Relaxed point defects in HfN (Fm-3m)

Each is one defect in a periodic cell, named by the atoms that it adds and removes. Nearby atoms may have rearranged, and its site needn't be the most stable one. Unless it was free, the lattice is the bulk crystal's, which may come from another functional.

One N vacancy (Hf27N26), relaxed in r2SCAN:
53
Lattice="6.788 0 -6.788 -6.788 -6.788 0 0 6.788 -6.788" pbc="T T T"
Hf 0.04 0.04 -13.536
Hf 2.263 2.263 -13.541
Hf 4.485 4.485 -13.536
N -0.042 -0.042 -11.313
Hf 2.263 0.035 -11.313
Hf 0.035 2.263 -11.313
Hf 4.491 2.263 -11.313
Hf 2.263 4.491 -11.313
N 4.567 4.567 -11.313
Hf 0.04 0.04 -9.091
Hf 4.485 0.04 -9.091
Hf 2.263 2.263 -9.085
Hf 0.04 4.485 -9.091
Hf 4.485 4.485 -9.091
N -0.024 -2.238 -9.026
N -2.238 -0.024 -9.026
N 2.263 -0.042 -9.009
N -0.042 2.263 -9.009
N 4.567 2.263 -9.009
N 2.263 4.567 -9.009
N -0.042 -4.525 -6.83
N -2.238 -2.238 -6.812
N 2.263 -2.221 -6.83
N -4.525 -0.042 -6.83
N -0.024 -0.024 -6.812
Hf 2.263 0.018 -6.77
N 4.55 -0.024 -6.812
N -2.221 2.263 -6.83
Hf 0.018 2.263 -6.77
N 2.263 2.263 -6.802
Hf 4.507 2.263 -6.77
N -0.024 4.55 -6.812
Hf 2.263 4.507 -6.77
Hf 0.04 -2.303 -6.748
Hf -2.303 0.04 -6.748
N -2.249 -4.525 -4.525
Hf -2.281 -2.281 -4.525
N -4.525 -2.249 -4.525
N -0.042 -2.221 -4.525
N -2.221 -0.042 -4.525
Hf 0.018 0.018 -4.525
N 2.263 -0.014 -4.525
Hf 4.507 0.018 -4.525
N -0.014 2.263 -4.525
Hf 2.263 2.263 -4.525
Hf 0.018 4.507 -4.525
Hf -2.281 -4.525 -2.281
Hf -4.525 -2.281 -2.281
Hf 2.263 0.018 -2.281
Hf 0.018 2.263 -2.281
N -4.525 -4.525 -2.249
N -2.238 -2.238 -2.238
N -0.024 -0.024 -2.238
